Relaxed structures from a DFT study of Ni substituting for Al at the Σ9 (221)[1-10] symmetric tilt grain boundary in CsCl-type NiAl

They can include metastable forms and reference structures, such as a clean host or a free molecule. Learned potentials proposed many of the starting structures, and made any amorphous part.

A periodic cell (Al83Ni85), relaxed in r2SCAN with the first 21 atoms held:
168
Lattice="6.075 6.075 0 -6.075 6.075 0 0 0 27.7289" pbc="T T T"
Al -4.05 4.291 0.31
Al 0 4.291 0.31
Al 4.05 4.291 0.31
Ni 0 2.107 1.282
Ni -4.05 6.519 1.345
Ni 0 6.519 1.345
Ni 4.05 6.519 1.345
Ni -2.025 8.182 1.282
Ni 2.025 8.182 1.282
Ni -2.025 4.365 26.165
Ni 2.025 4.366 26.165
Ni 0 10.44 26.165
Ni -4.05 5.968 26.339
Ni 0 5.968 26.339
Ni 4.05 5.968 26.339
Al -2.025 2.268 27.45
Al 2.025 2.268 27.45
Al 0 8.343 27.45
Al 0 0.327 27.491
Al -2.025 6.402 27.491
Al 2.025 6.402 27.491
Al -2.026 5.588 2.288
Al 2.025 5.587 2.288
Al 0 11.663 2.29
Al -2.025 2.736 2.748
Al 2.022 2.736 2.748
Ni -4.052 4.204 2.744
Ni -0.003 4.204 2.743
Ni 4.047 4.204 2.743
Al -0.001 8.812 2.746
Ni -0.002 1.591 3.671
Ni -2.028 7.668 3.666
Ni 2.024 7.668 3.666
Al -4.051 6.261 4.016
Al -0.001 6.264 4.013
Al 4.048 6.261 4.016
Ni -2.024 4.812 4.54
Ni 2.02 4.813 4.54
Ni -0.002 10.886 4.543
Al -0.001 3.523 5.049
Al -2.029 9.599 5.048
Al 2.026 9.599 5.048
Ni -0.002 8.246 5.447
Ni -2.024 2.164 5.454
Ni 2.02 2.164 5.455
Al -0.002 0.799 5.973
Al -2.027 6.883 5.963
Al 2.024 6.883 5.963
Ni -4.048 5.543 6.424
Ni -0.001 5.549 6.42
Ni 4.045 5.543 6.424
Al -2.025 4.188 6.925
Al 2.02 4.188 6.925
Al -0.002 10.268 6.929
Ni -0.003 2.825 7.413
Ni -2.032 8.915 7.413
Ni 2.026 8.915 7.413
Al -4.053 7.568 7.859
Al -0.003 7.584 7.851
Al 4.048 7.568 7.859
Ni -0.003 0.138 8.403
Ni -2.02 6.218 8.37
Ni 2.016 6.219 8.37
Al -4.049 4.872 8.803
Al -0.003 4.856 8.792
Al 4.043 4.872 8.803
Ni -2.027 3.541 9.319
Ni 2.022 3.541 9.32
Ni -0.002 9.647 9.321
Al -0.003 2.134 9.804
Al -2.029 8.205 9.79
Al 2.023 8.205 9.79
Ni -0.003 6.831 10.155
Ni -4.068 6.852 10.185
Ni 4.061 6.853 10.186
Al -2.034 5.599 10.891
Al 2.028 5.599 10.891
Al -0.003 11.659 11.039
Ni -4.056 4.125 11.098
Ni -0.002 4.131 11.104
Ni 4.054 4.124 11.097
Al -0.002 8.856 11.631
Al -2.033 2.84 11.682
Al 2.029 2.839 11.682
Ni -0.002 1.744 12.309
Ni -2.032 7.811 12.318
Ni 2.029 7.811 12.318
Ni -4.045 6.194 12.492
Ni -0.002 6.213 12.477
Ni 4.041 6.193 12.492
Al -0.002 3.842 13.573
Al -2.028 5.764 13.634
Al 2.024 5.764 13.634
Al -1.934 9.966 13.563
Al 1.93 9.966 13.564
Ni -0.003 11.938 13.723
Al -4.171 7.818 14.185
Al 4.164 7.818 14.185
Al -0.004 7.879 14.179
Ni -2.01 3.95 15.119
Ni 2.006 3.95 15.119
Ni -0.002 10.062 15.143
Ni -0.002 5.643 15.217
Ni -3.991 5.599 15.272
Ni 3.985 5.599 15.272
Al -0.002 0.479 16.03
Al -2.015 6.613 16.146
Al 2.01 6.614 16.146
Al -0.002 3.346 16.6
Ni -4.053 7.962 16.594
Ni -0.001 7.978 16.602
Ni 4.05 7.963 16.593
Al -2.025 9.423 16.603
Al 2.02 9.424 16.603
Ni -2.039 4.511 17.489
Ni 2.034 4.512 17.488
Ni -0.003 10.598 17.515
Al -4.055 5.914 17.862
Al -0.003 5.913 17.866
Al 4.049 5.914 17.862
Ni -0.003 1.272 18.343
Ni -2.026 7.369 18.399
Ni 2.02 7.369 18.399
Al -2.023 2.578 18.889
Al 2.018 2.578 18.889
Al -0.003 8.657 18.902
Ni -0.002 3.928 19.28
Ni -2.029 10.007 19.295
Ni 2.025 10.007 19.295
Al -2.026 5.289 19.803
Al 2.02 5.288 19.803
Al -0.003 11.368 19.81
Ni -4.049 6.628 20.261
Ni -0.002 6.626 20.273
Ni 4.044 6.628 20.261
Al -0.003 1.905 20.754
Al -2.028 7.984 20.774
Al 2.022 7.983 20.774
Ni -2.027 3.259 21.255
Ni 2.022 3.259 21.255
Ni -0.003 9.339 21.262
Al -4.051 4.598 21.698
Al -0.003 4.593 21.693
Al 4.045 4.598 21.698
Ni -2.026 5.95 22.218
Ni 2.018 5.95 22.219
Ni -0.004 12.029 22.216
Al -4.052 7.303 22.645
Al 4.047 7.303 22.645
Al -0.003 7.304 22.651
Ni -0.002 2.542 23.157
Ni -2.027 8.62 23.163
Ni 2.022 8.62 23.163
Al -2.026 3.958 23.637
Al 2.022 3.958 23.637
Al -0.002 10.037 23.64
Ni -4.05 5.319 24.018
Ni -0.002 5.315 24.017
Ni 4.045 5.319 24.018
Al -0.002 0.5 24.742
Al -2.025 6.575 24.743
Al 2.022 6.575 24.743
Ni -4.053 8.041 24.956
Ni -0.003 8.043 24.957
Ni 4.047 8.04 24.956
Al -0.001 3.278 25.502
Al -2.026 9.355 25.504
Al 2.025 9.354 25.503

A periodic cell (Al83Ni85), relaxed in r2SCAN with the first 21 atoms held:
168
Lattice="6.075 6.075 0 -6.075 6.075 0 0 0 27.7289" pbc="T T T"
Al -4.05 4.291 0.31
Al 0 4.291 0.31
Al 4.05 4.291 0.31
Ni 0 2.107 1.282
Ni -4.05 6.519 1.345
Ni 0 6.519 1.345
Ni 4.05 6.519 1.345
Ni -2.025 8.182 1.282
Ni 2.025 8.182 1.282
Ni -2.025 4.365 26.165
Ni 2.025 4.366 26.165
Ni 0 10.44 26.165
Ni -4.05 5.968 26.339
Ni 0 5.968 26.339
Ni 4.05 5.968 26.339
Al -2.025 2.268 27.45
Al 2.025 2.268 27.45
Al 0 8.343 27.45
Al 0 0.327 27.491
Al -2.025 6.402 27.491
Al 2.025 6.402 27.491
Al -2.025 5.595 2.292
Al 2.024 5.595 2.292
Al 0 11.674 2.295
Al -2.028 2.743 2.745
Al 2.026 2.743 2.745
Ni -4.056 4.21 2.745
Ni -0.003 4.21 2.748
Ni 4.051 4.209 2.745
Al -0.001 8.816 2.746
Ni -0.002 1.614 3.677
Ni -2.022 7.673 3.671
Ni 2.018 7.673 3.671
Al -4.054 6.274 4.016
Al -0.001 6.269 4.029
Al 4.052 6.274 4.015
Ni -2.031 4.829 4.545
Ni 2.027 4.829 4.545
Ni -0.002 10.896 4.55
Al -2.025 9.608 5.049
Al 2.021 9.607 5.049
Al -0.001 3.549 5.062
Ni -2.024 2.186 5.448
Ni 2.02 2.187 5.448
Ni -0.002 8.251 5.473
Al -0.002 0.826 5.973
Al -2.031 6.892 5.969
Al 2.028 6.891 5.969
Ni -4.064 5.55 6.418
Ni 4.061 5.55 6.417
Ni -0.002 5.573 6.457
Al -2.025 4.214 6.931
Al 2.02 4.215 6.931
Al -0.002 10.262 6.958
Ni -0.002 2.881 7.438
Ni -2.038 8.917 7.405
Ni 2.032 8.917 7.404
Al -4.062 7.587 7.845
Al 4.056 7.587 7.845
Al -0.003 7.603 7.89
Ni -0.003 0.132 8.378
Ni -2.027 6.251 8.383
Ni 2.02 6.252 8.384
Al -4.051 4.868 8.793
Al 4.043 4.869 8.794
Al -0.003 4.948 8.861
Ni -2.007 3.563 9.312
Ni 2.002 3.564 9.312
Ni -0.003 9.617 9.419
Al -0.003 2.121 9.785
Al -2.031 8.251 9.795
Al 2.024 8.252 9.797
Ni -4.049 6.854 10.15
Ni 4.042 6.854 10.151
Ni -0.003 7.037 10.291
Al -1.998 5.605 10.876
Al 1.992 5.605 10.876
Al -0.003 11.642 10.883
Ni -0.002 4.075 11.107
Ni -3.985 4.161 11.091
Ni 3.98 4.16 11.092
Al -2.039 2.786 11.656
Al 2.034 2.785 11.655
Ni -1.925 7.796 12.239
Ni 1.923 7.796 12.24
Ni -0.002 9.398 12.157
Ni -0.002 1.695 12.299
Ni -0.001 6.099 12.481
Ni -4.028 6.232 12.461
Ni 4.026 6.231 12.461
Al -0.002 3.796 13.583
Al -2.032 5.764 13.615
Al 2.029 5.763 13.615
Al -2.054 9.882 13.563
Al 2.051 9.882 13.563
Al -0.001 11.773 13.565
Al -0.002 7.854 14.08
Al -4.069 7.864 14.178
Al 4.061 7.863 14.178
Ni -2.029 3.975 15.131
Ni 2.025 3.974 15.131
Ni -0.001 10.021 15.09
Ni -4.056 5.635 15.182
Ni -0.002 5.64 15.185
Ni 4.052 5.635 15.183
Al -0.002 0.496 16.111
Al -2.029 6.57 16.131
Al 2.025 6.57 16.131
Al -0.001 3.347 16.593
Ni -4.055 7.949 16.595
Ni -0.001 7.948 16.554
Ni 4.053 7.949 16.595
Al -2.031 9.415 16.581
Al 2.028 9.415 16.581
Ni -2.025 4.49 17.511
Ni 2.023 4.489 17.512
Ni -0.002 10.559 17.469
Al -4.054 5.892 17.854
Al -0.002 5.899 17.852
Al 4.05 5.893 17.854
Ni -0.002 1.268 18.377
Ni -2.028 7.345 18.381
Ni 2.024 7.346 18.381
Al -2.025 2.56 18.893
Al 2.022 2.56 18.893
Al -0.001 8.634 18.87
Ni 0 3.921 19.294
Ni -2.023 9.989 19.28
Ni 2.022 9.989 19.28
Al -2.028 5.278 19.806
Al 2.025 5.278 19.806
Al -0.002 11.347 19.789
Ni -4.056 6.612 20.263
Ni -0.001 6.619 20.259
Ni 4.053 6.612 20.263
Al -0.002 1.895 20.765
Al -2.028 7.971 20.764
Al 2.024 7.971 20.764
Ni -0.002 9.324 21.241
Ni 2.02 3.25 21.256
Ni -2.023 3.25 21.256
Al -4.052 4.584 21.692
Al -0.002 4.589 21.696
Al 4.049 4.584 21.692
Ni -2.029 5.943 22.216
Ni 2.023 5.943 22.216
Ni -0.003 12.015 22.211
Al -4.053 7.294 22.645
Al -0.002 7.297 22.643
Al 4.05 7.294 22.645
Ni -0.002 2.536 23.162
Ni -2.028 8.61 23.159
Ni 2.025 8.61 23.159
Al -2.026 3.953 23.637
Al 2.023 3.953 23.637
Al -0.001 10.024 23.631
Ni -4.054 5.309 24.016
Ni -0.002 5.314 24.017
Ni 4.05 5.309 24.016
Al -0.001 0.494 24.74
Al -2.028 6.57 24.741
Al 2.025 6.57 24.741
Ni -4.054 8.037 24.956
Ni -0.002 8.037 24.955
Ni 4.049 8.037 24.956
Al 0 3.276 25.503
Al -2.026 9.35 25.502
Al 2.024 9.349 25.502

A periodic cell (Al83Ni85), relaxed in r2SCAN with the first 21 atoms held:
168
Lattice="6.075 6.075 0 -6.075 6.075 0 0 0 27.7289" pbc="T T T"
Al -4.05 4.291 0.31
Al 0 4.291 0.31
Al 4.05 4.291 0.31
Ni 0 2.107 1.282
Ni -4.05 6.519 1.345
Ni 0 6.519 1.345
Ni 4.05 6.519 1.345
Ni -2.025 8.182 1.282
Ni 2.025 8.182 1.282
Ni -2.025 4.365 26.165
Ni 2.025 4.366 26.165
Ni 0 10.44 26.165
Ni -4.05 5.968 26.339
Ni 0 5.968 26.339
Ni 4.05 5.968 26.339
Al -2.025 2.268 27.45
Al 2.025 2.268 27.45
Al 0 8.343 27.45
Al 0 0.327 27.491
Al -2.025 6.402 27.491
Al 2.025 6.402 27.491
Al -2.025 5.583 2.288
Al 2.025 5.583 2.289
Al -0.001 11.658 2.288
Al -2.027 2.731 2.749
Al 2.024 2.732 2.749
Ni -4.053 4.2 2.745
Ni -0.003 4.2 2.745
Ni 4.048 4.2 2.745
Al 0 8.806 2.749
Ni -0.003 1.587 3.667
Ni -2.025 7.661 3.667
Ni 2.024 7.659 3.67
Al -4.051 6.257 4.015
Al -0.001 6.255 4.018
Al 4.049 6.255 4.018
Ni -2.028 4.806 4.542
Ni 2.023 4.805 4.543
Ni 0 10.88 4.542
Al -0.003 3.516 5.05
Al -2.024 9.591 5.05
Al 2.024 9.589 5.05
Ni 2.024 2.161 5.449
Ni -2.028 2.157 5.455
Ni 0 8.232 5.455
Al -0.001 0.798 5.966
Al -2.026 6.873 5.966
Al 2.024 6.868 5.972
Ni -4.05 5.536 6.42
Ni -0.004 5.534 6.428
Ni 4.053 5.534 6.427
Al -2.029 4.178 6.929
Al 2.024 4.18 6.929
Al 0.001 10.253 6.929
Ni -0.007 2.825 7.414
Ni -2.022 8.9 7.415
Ni 2.023 8.895 7.415
Al -4.052 7.567 7.851
Al 0.001 7.559 7.864
Al 4.046 7.559 7.864
Ni -0.001 0.134 8.377
Ni -2.026 6.208 8.377
Ni 2.024 6.198 8.393
Al -4.052 4.854 8.8
Al -0.004 4.856 8.807
Al 4.051 4.856 8.807
Ni -2.027 3.535 9.328
Ni 2.024 3.546 9.323
Ni 0 9.61 9.327
Al -0.006 2.122 9.794
Al -2.023 8.197 9.794
Al 2.023 8.189 9.797
Ni -4.052 6.845 10.163
Ni 0 6.833 10.196
Ni 4.046 6.833 10.197
Al -2.033 5.577 10.897
Al 0.004 11.652 10.896
Al 2.023 5.571 10.952
Ni -4.05 4.102 11.102
Ni -0.007 4.114 11.114
Ni 4.056 4.114 11.114
Al -2.026 2.802 11.685
Al 2.024 2.793 11.651
Al -0.001 8.877 11.685
Ni 0 1.703 12.304
Ni -2.026 7.779 12.305
Ni 2.024 7.776 12.314
Ni -4.051 6.175 12.479
Ni 0.014 6.177 12.515
Ni 4.035 6.177 12.516
Al 0.008 3.808 13.59
Al -2.018 5.752 13.638
Al -2.036 9.882 13.59
Al 2.024 9.904 13.574
Al -0.009 11.827 13.638
Al 2.023 5.838 13.793
Al -4.052 7.848 14.168
Al 0.11 7.836 14.237
Al 3.937 7.836 14.237
Ni 2.025 3.938 15.136
Ni -2.034 3.965 15.137
Ni 0.006 10.04 15.138
Ni -4.052 5.622 15.225
Ni -0.02 5.587 15.267
Ni 4.067 5.588 15.265
Ni 2.025 6.73 16.038
Al 0.004 0.527 16.14
Al -2.032 6.602 16.14
Al 0.011 3.352 16.619
Ni -4.051 7.95 16.594
Ni -0.059 7.993 16.63
Ni 4.107 7.993 16.631
Al 2.023 9.339 16.57
Al -2.038 9.428 16.62
Ni -2.016 4.529 17.499
Ni 2.023 4.558 17.467
Ni -0.012 10.604 17.5
Al 0.059 5.941 17.812
Al 3.987 5.941 17.811
Al -4.052 5.899 17.855
Ni 0.001 1.282 18.398
Ni -2.029 7.357 18.398
Ni 2.023 7.397 18.397
Al -2.021 2.598 18.907
Al 2.023 2.613 18.866
Al -0.009 8.673 18.907
Ni 0.007 3.96 19.278
Ni -2.035 10.035 19.278
Ni 2.024 10.014 19.281
Al -2.023 5.297 19.804
Al 2.023 5.309 19.796
Al -0.006 11.373 19.804
Ni -4.051 6.647 20.241
Ni -0.004 6.637 20.254
Ni 4.051 6.637 20.255
Al 0 1.925 20.765
Al -2.03 8 20.765
Al 2.022 7.995 20.764
Ni 2.022 3.275 21.247
Ni -2.027 3.272 21.266
Ni -0.003 9.348 21.266
Al -4.053 4.61 21.689
Al -0.002 4.608 21.692
Al 4.046 4.608 21.692
Ni -2.028 5.963 22.213
Ni 2.021 5.963 22.211
Ni -0.004 12.038 22.214
Al -4.053 7.313 22.638
Al -0.002 7.311 22.642
Al 4.047 7.311 22.643
Ni -0.004 2.552 23.157
Ni -2.026 8.627 23.157
Ni 2.022 8.626 23.159
Al -2.027 3.968 23.638
Al 2.023 3.966 23.633
Al -0.002 10.043 23.639
Ni -4.052 5.328 24.012
Ni 0 5.326 24.015
Ni 4.045 5.326 24.014
Al -0.002 0.505 24.742
Al -2.026 6.58 24.742
Al 2.023 6.58 24.742
Ni -4.052 8.045 24.951
Ni -0.002 8.044 24.955
Ni 4.047 8.045 24.955
Al 0 3.285 25.499
Al -2.026 9.36 25.499
Al 2.024 9.361 25.499

A periodic cell (Al83Ni85), relaxed in r2SCAN with the first 21 atoms held:
168
Lattice="6.075 6.075 0 -6.075 6.075 0 0 0 27.7289" pbc="T T T"
Al -4.05 4.291 0.31
Al 0 4.291 0.31
Al 4.05 4.291 0.31
Ni 0 2.107 1.282
Ni -4.05 6.519 1.345
Ni 0 6.519 1.345
Ni 4.05 6.519 1.345
Ni -2.025 8.182 1.282
Ni 2.025 8.182 1.282
Ni -2.025 4.365 26.165
Ni 2.025 4.366 26.165
Ni 0 10.44 26.165
Ni -4.05 5.968 26.339
Ni 0 5.968 26.339
Ni 4.05 5.968 26.339
Al -2.025 2.268 27.45
Al 2.025 2.268 27.45
Al 0 8.343 27.45
Al 0 0.327 27.491
Al -2.025 6.402 27.491
Al 2.025 6.402 27.491
Al -2.025 5.604 2.292
Al 2.024 5.6 2.293
Al -0.001 11.678 2.293
Al -2.029 2.748 2.741
Al 2.024 2.749 2.742
Ni -4.053 4.216 2.743
Ni -0.005 4.215 2.746
Ni 4.049 4.215 2.746
Al 0.001 8.823 2.741
Ni -0.007 1.617 3.671
Ni -2.022 7.692 3.672
Ni 2.023 7.681 3.673
Al -4.051 6.285 4.009
Al -0.002 6.28 4.02
Al 4.049 6.28 4.02
Ni -2.029 4.836 4.544
Ni 0 10.911 4.544
Ni 2.023 4.84 4.55
Al 2.023 9.619 5.045
Al -0.003 3.551 5.055
Al -2.025 9.627 5.055
Ni 2.023 2.199 5.44
Ni -2.029 2.192 5.454
Ni 0 8.267 5.454
Al -0.003 0.837 5.964
Al -2.026 6.912 5.964
Al 2.023 6.902 5.974
Ni -4.051 5.568 6.406
Ni -0.007 5.572 6.437
Ni 4.054 5.572 6.437
Al -2.028 4.218 6.932
Al 2.023 4.222 6.937
Al -0.002 10.293 6.932
Ni -0.008 2.874 7.42
Ni -2.022 8.949 7.421
Ni 2.022 8.936 7.403
Al -4.053 7.61 7.829
Al 0 7.605 7.869
Al 4.044 7.605 7.869
Ni -0.009 0.183 8.365
Ni -2.021 6.257 8.366
Ni 2.022 6.255 8.392
Al -4.053 4.893 8.784
Al 0 4.918 8.829
Al 4.043 4.918 8.829
Ni -2.019 3.581 9.331
Ni 2.022 3.572 9.332
Ni -0.011 9.655 9.331
Al -0.013 2.172 9.793
Al -2.019 8.247 9.794
Al 2.021 8.271 9.79
Ni -4.054 6.891 10.117
Ni 0.009 6.939 10.237
Ni 4.034 6.939 10.237
Al -2.014 5.636 10.843
Al -0.018 11.711 10.842
Al 2.022 5.598 10.877
Ni 0.003 4.133 11.126
Ni 4.043 4.134 11.126
Ni -4.052 4.213 11.085
Al 2.023 2.792 11.667
Al -2.083 2.942 11.754
Al 0.054 9.018 11.754
Ni 2.023 7.713 12.222
Ni -0.057 1.711 12.284
Ni -1.97 7.787 12.284
Ni -4.05 6.279 12.421
Ni -0.037 6.168 12.527
Ni 4.084 6.169 12.528
Al 0.005 3.776 13.607
Al -2.124 5.619 13.555
Al 2.023 5.697 13.602
Ni 2.023 9.811 13.609
Al -2.033 9.851 13.607
Al 0.096 11.692 13.553
Al -4.053 7.851 14.179
Al 0.244 7.912 14.174
Al 3.799 7.912 14.174
Ni -1.964 3.985 15.178
Ni 2.023 3.952 15.151
Ni -4.052 5.628 15.19
Ni 0.003 5.649 15.166
Ni 4.043 5.649 15.165
Ni -0.064 10.06 15.178
Al -0.013 0.481 16.1
Al 2.023 6.529 16.144
Al -2.016 6.556 16.101
Al 2.023 9.407 16.433
Al 0.003 3.328 16.622
Ni -4.051 7.915 16.587
Ni 0.002 7.941 16.594
Ni 4.045 7.941 16.593
Al -2.033 9.403 16.622
Ni -2.044 4.474 17.529
Ni 2.023 4.469 17.526
Ni 0.015 10.55 17.529
Al -4.052 5.869 17.847
Al -0.005 5.879 17.859
Al 4.05 5.879 17.859
Ni -0.001 1.239 18.378
Ni -2.029 7.315 18.378
Ni 2.023 7.35 18.384
Al -2.02 2.544 18.896
Al 2.023 2.536 18.891
Al -0.009 8.619 18.897
Ni 0.005 3.902 19.297
Ni -2.032 9.977 19.298
Ni 2.024 9.974 19.294
Al -2.026 5.261 19.815
Al 2.023 5.273 19.81
Al -0.003 11.336 19.815
Ni -4.052 6.595 20.264
Ni -0.004 6.605 20.268
Ni 4.05 6.605 20.267
Al 0.001 1.883 20.769
Al -2.03 7.958 20.769
Al 2.023 7.959 20.77
Ni -2.025 3.236 21.258
Ni 2.023 3.241 21.252
Ni -0.004 9.311 21.258
Al -4.052 4.572 21.7
Al -0.002 4.576 21.701
Al 4.047 4.576 21.701
Ni -2.029 5.933 22.22
Ni 2.022 5.935 22.222
Ni -0.001 12.008 22.22
Al -4.052 7.286 22.648
Al -0.004 7.285 22.651
Al 4.049 7.285 22.651
Ni -0.001 2.527 23.164
Ni -2.028 8.602 23.165
Ni 2.023 8.6 23.163
Al -2.026 3.944 23.638
Al 2.023 3.944 23.637
Al -0.002 10.019 23.638
Ni -4.052 5.301 24.021
Ni -0.002 5.3 24.022
Ni 4.048 5.3 24.022
Al -0.001 0.489 24.742
Al -2.027 6.564 24.742
Al 2.023 6.564 24.742
Ni -4.052 8.034 24.959
Ni -0.002 8.033 24.959
Ni 4.048 8.033 24.959
Al 0 3.268 25.507
Al -2.026 9.343 25.507
Al 2.024 9.344 25.506

A periodic cell (Al83Ni85), relaxed in r2SCAN with the first 21 atoms held:
168
Lattice="6.075 6.075 0 -6.075 6.075 0 0 0 27.7289" pbc="T T T"
Al -4.05 4.291 0.31
Al 0 4.291 0.31
Al 4.05 4.291 0.31
Ni 0 2.107 1.282
Ni -4.05 6.519 1.345
Ni 0 6.519 1.345
Ni 4.05 6.519 1.345
Ni -2.025 8.182 1.282
Ni 2.025 8.182 1.282
Ni -2.025 4.365 26.165
Ni 2.025 4.366 26.165
Ni 0 10.44 26.165
Ni -4.05 5.968 26.339
Ni 0 5.968 26.339
Ni 4.05 5.968 26.339
Al -2.025 2.268 27.45
Al 2.025 2.268 27.45
Al 0 8.343 27.45
Al 0 0.327 27.491
Al -2.025 6.402 27.491
Al 2.025 6.402 27.491
Al -2.025 5.585 2.289
Al 2.024 5.586 2.289
Al -0.001 11.674 2.29
Al -2.026 2.737 2.747
Al 2.024 2.737 2.747
Ni -4.054 4.208 2.741
Ni 4.049 4.208 2.74
Al -0.001 8.815 2.744
Ni -0.003 4.202 2.752
Ni -0.002 1.604 3.681
Ni -2.024 7.665 3.662
Ni 2.02 7.665 3.662
Al -4.052 6.268 4.015
Al -0.001 6.262 4.019
Al 4.049 6.268 4.015
Ni -2.025 4.82 4.546
Ni 2.021 4.82 4.547
Ni -0.002 10.894 4.536
Al -2.03 9.602 5.038
Al 2.026 9.602 5.038
Al -0.002 3.531 5.073
Ni -0.002 8.25 5.441
Ni -2.027 2.174 5.455
Ni 2.023 2.174 5.455
Al -0.002 0.812 5.978
Al -2.026 6.888 5.962
Al 2.023 6.888 5.962
Ni -4.048 5.541 6.415
Ni 4.045 5.542 6.416
Ni -0.001 5.565 6.444
Al -2.019 4.198 6.931
Al 2.014 4.198 6.931
Al -0.002 10.268 6.91
Ni -2.037 8.922 7.396
Ni 2.032 8.922 7.396
Ni -0.003 2.84 7.471
Al -4.054 7.571 7.848
Al 4.049 7.571 7.848
Al -0.003 7.598 7.861
Ni -0.002 0.118 8.375
Ni -2.019 6.234 8.37
Ni 2.014 6.234 8.37
Al -4.055 4.865 8.807
Al -0.003 4.912 8.835
Al 4.05 4.866 8.807
Ni -1.996 3.539 9.311
Ni 1.992 3.539 9.311
Ni -0.002 9.641 9.288
Al -2.04 8.243 9.783
Al 2.034 8.243 9.783
Al -0.003 2.032 9.857
Ni -4.022 6.826 10.147
Ni 4.015 6.827 10.148
Ni -0.003 6.983 10.227
Al -1.98 5.6 10.874
Al 1.975 5.6 10.874
Ni -0.002 11.665 10.924
Ni -0.002 4.077 11.094
Ni -3.986 4.174 11.111
Ni 3.983 4.175 11.111
Al 2.037 2.787 11.65
Al -2.041 2.787 11.65
Al -0.001 9.143 11.677
Ni -1.941 7.814 12.269
Ni 1.939 7.813 12.269
Ni -0.002 1.715 12.351
Ni -4.017 6.248 12.443
Ni 4.017 6.248 12.443
Ni -0.001 6.141 12.482
Al 0 11.734 13.46
Al -0.001 3.821 13.577
Al -2.034 5.777 13.622
Al 2.032 5.777 13.622
Al -2.067 9.876 13.594
Al 2.066 9.876 13.594
Al -0.002 7.876 14.133
Al -4.101 7.868 14.18
Al 4.097 7.868 14.18
Ni -2.022 3.986 15.14
Ni 2.021 3.986 15.141
Ni 0 10.064 15.112
Ni -4.043 5.639 15.187
Ni -0.001 5.648 15.195
Ni 4.042 5.639 15.187
Al -0.001 0.489 16.079
Al -2.026 6.582 16.139
Al 2.024 6.581 16.139
Al 0 3.351 16.601
Ni -4.053 7.955 16.592
Ni 0 7.969 16.581
Ni 4.054 7.955 16.592
Al -2.027 9.428 16.597
Al 2.027 9.428 16.597
Ni -2.024 4.501 17.516
Ni 2.024 4.5 17.517
Ni 0 10.579 17.499
Al -4.053 5.902 17.855
Al -0.001 5.909 17.859
Al 4.051 5.902 17.855
Ni -0.001 1.268 18.364
Ni -2.028 7.358 18.388
Ni 2.026 7.358 18.388
Al -2.021 2.566 18.893
Al 2.02 2.566 18.893
Al -0.001 8.646 18.887
Ni 0 3.925 19.292
Ni -2.026 9.999 19.29
Ni 2.027 9.999 19.29
Al -2.025 5.286 19.81
Al 2.023 5.286 19.81
Al -0.001 11.358 19.803
Ni -4.051 6.619 20.265
Ni 0 6.627 20.267
Ni 4.05 6.619 20.264
Al -0.001 1.899 20.762
Al -2.027 7.978 20.77
Al 2.025 7.979 20.77
Ni -2.023 3.255 21.256
Ni 2.021 3.255 21.256
Ni -0.001 9.331 21.253
Al -4.051 4.591 21.697
Al -0.001 4.593 21.698
Al 4.048 4.591 21.697
Ni -2.027 5.949 22.221
Ni 2.022 5.949 22.221
Ni -0.002 12.021 22.215
Al -4.053 7.299 22.646
Al -0.002 7.301 22.647
Al 4.05 7.299 22.646
Ni -0.002 2.54 23.16
Ni -2.028 8.614 23.163
Ni 2.025 8.614 23.163
Al -2.026 3.955 23.638
Al 2.023 3.956 23.638
Al -0.001 10.03 23.636
Ni -4.052 5.313 24.018
Ni -0.002 5.315 24.019
Ni 4.049 5.313 24.018
Al -0.001 0.497 24.742
Al -2.027 6.572 24.743
Al 2.024 6.572 24.743
Ni -4.053 8.039 24.956
Ni -0.002 8.039 24.957
Ni 4.049 8.039 24.956
Al -0.001 3.277 25.503
Al -2.026 9.352 25.504
Al 2.025 9.352 25.504
